Relaxed surfaces of MnRhSb (F-43m)

Miller indices refer to the conventional cell with roughly a = 6.2 Å. A slab's termination, or an adsorbate's site, needn't be the most stable one. Unless it was free, the lattice is the bulk crystal's, which may come from another functional.

A (110) slab (4 Mn, 4 Rh and 4 Sb atoms, net moment 15.8 μB), relaxed in RPBE:
12
Lattice="4.3557 0 0 0 6.1599 0 0 0 20.8736" pbc="T T F"
Sb 0 0.018 7.077
Rh 2.178 1.505 7.284
Mn 0 3.014 7.269
Rh 0 4.655 9.29
Mn 2.178 0.031 9.354
Sb 2.178 3.096 9.379
Sb 0 0.016 11.494
Mn 0 3.111 11.519
Rh 2.178 1.575 11.584
Rh 0 4.585 13.589
Mn 2.178 6.094 13.605
Sb 2.178 3.098 13.796

A (110) slab with O added as an adsorbate (8 Mn, 1 O, 8 Rh and 8 Sb atoms, net moment 30.5 μB), relaxed in RPBE with the first 12 atoms held:
25
Lattice="4.3557 6.1599 0 -4.3557 6.1599 0 0 0 20.8736" pbc="T T F"
Sb 0 0.018 5.827
Sb 0 6.178 5.827
Mn 0 3.014 6.019
Rh -2.178 7.665 6.034
Rh 2.178 7.665 6.034
Mn 0 9.174 6.019
Rh 0 4.655 8.04
Rh 0 10.815 8.04
Sb -2.178 3.096 8.129
Sb 2.178 3.096 8.129
Mn -2.178 6.191 8.104
Mn 2.178 6.191 8.104
Sb 0.013 0.031 10.236
Sb -0.013 6.191 10.236
Mn -0.013 3.133 10.282
Rh -2.178 7.738 10.317
Rh 2.178 7.726 10.339
Mn 0.013 9.293 10.282
Sb 2.178 3.155 12.437
Rh -0.008 4.651 12.357
Mn 2.178 6.159 12.373
Rh 0.008 10.811 12.357
Sb -2.178 3.16 12.496
Mn -2.178 6.221 12.463
O -2.178 7.607 13.599

A (110) slab with O added as an adsorbate (8 Mn, 1 O, 8 Rh and 8 Sb atoms, net moment 30.3 μB), relaxed in RPBE with the first 12 atoms held:
25
Lattice="4.3557 6.1599 0 -4.3557 6.1599 0 0 0 20.8736" pbc="T T F"
Sb 0 0.018 5.827
Sb 0 6.178 5.827
Mn 0 3.014 6.019
Rh -2.178 7.665 6.034
Rh 2.178 7.665 6.034
Mn 0 9.174 6.019
Rh 0 4.655 8.04
Rh 0 10.815 8.04
Sb -2.178 3.096 8.129
Sb 2.178 3.096 8.129
Mn -2.178 6.191 8.104
Mn 2.178 6.191 8.104
Sb 0.008 0.022 10.227
Sb -0.011 6.205 10.23
Mn -0.005 3.12 10.269
Rh -2.188 7.746 10.34
Rh 2.183 7.732 10.309
Mn 0.011 9.315 10.335
Rh -0.014 4.634 12.316
Mn 2.124 6.181 12.38
Sb -2.162 3.072 12.508
Sb 2.265 3.207 12.478
Mn -2.031 6.323 12.489
Rh 0.05 10.926 12.467
O -3.299 6.097 13.63

A (110) slab with CO added as an adsorbate (1 C, 8 Mn, 1 O, 8 Rh and 8 Sb atoms, net moment 31.1 μB), relaxed in RPBE with the first 12 atoms held:
26
Lattice="4.3557 6.1599 0 -4.3557 6.1599 0 0 0 20.8736" pbc="T T F"
Sb 0 0.018 5.827
Sb 0 6.178 5.827
Mn 0 3.014 6.019
Rh -2.178 7.665 6.034
Rh 2.178 7.665 6.034
Mn 0 9.174 6.019
Rh 0 4.655 8.04
Rh 0 10.815 8.04
Sb -2.178 3.096 8.129
Sb 2.178 3.096 8.129
Mn -2.178 6.191 8.104
Mn 2.178 6.191 8.104
Mn 0 3.094 10.25
Sb 0 6.186 10.245
Rh -2.179 7.732 10.309
Rh 2.179 7.732 10.309
Sb 0 12.315 10.261
Mn 0 9.317 10.37
Rh -0.001 4.563 12.315
Mn -2.138 6.148 12.373
Mn 2.137 6.148 12.373
Sb -2.138 9.28 12.481
Sb 2.137 9.28 12.481
Rh 0 10.919 12.615
C 0.001 11.761 14.301
O 0.002 12.221 15.373

A (110) slab (8 Mn, 8 Rh and 8 Sb atoms, net moment 31.6 μB), relaxed in RPBE with the first 12 atoms held:
24
Lattice="4.3557 6.1599 0 -4.3557 6.1599 0 0 0 20.8736" pbc="T T F"
Sb 0 0.018 5.827
Sb 0 6.178 5.827
Mn 0 3.014 6.019
Rh -2.178 7.665 6.034
Rh 2.178 7.665 6.034
Mn 0 9.174 6.019
Rh 0 4.655 8.04
Rh 0 10.815 8.04
Sb -2.178 3.096 8.129
Sb 2.178 3.096 8.129
Mn -2.178 6.191 8.104
Mn 2.178 6.191 8.104
Sb 0 0.015 10.246
Sb 0 6.175 10.246
Mn 0 3.109 10.268
Rh -2.178 7.733 10.331
Rh 2.178 7.733 10.331
Mn 0 9.269 10.268
Rh 0 4.577 12.34
Rh 0 10.738 12.341
Mn -2.178 6.085 12.352
Mn 2.178 6.085 12.352
Sb -2.178 3.094 12.546
Sb 2.178 3.094 12.546
